Relaxed structures: Sr0.5Ca0.5SnO3/KTaO3 on Sr0.5Ca0.5SnO3(001)

Each layer is strained to the substrate's lattice, and an alloy is one ordered cell. In a superlattice, the layers' middles were held while the interfaces relaxed.

Bulk Sr0.5Ca0.5SnO3, strained in its (001) plane, started from a⁻a⁻c⁻ tilts (Sr0.5Ca0.5SnO3), relaxed in r2SCAN:
{"group": "P2/c", "cell": {"a": 5.658, "b": 5.658, "c": 8.057, "beta": 90.64}, "sites": [["Ca", "2f", 0.5, 0.0045, 0.25], ["O", "2e", 0, 0.062, 0.25], ["O", "2f", 0.5, 0.4191, 0.25], ["O", "4g", 0.2078, 0.2929, 0.5303], ["O", "4g", 0.298, 0.2025, 0.9615], ["Sn", "2a", 0, 0, 0], ["Sn", "2b", 0.5, 0.5, 0], ["Sr", "2e", 0, 0.4985, 0.25]]}
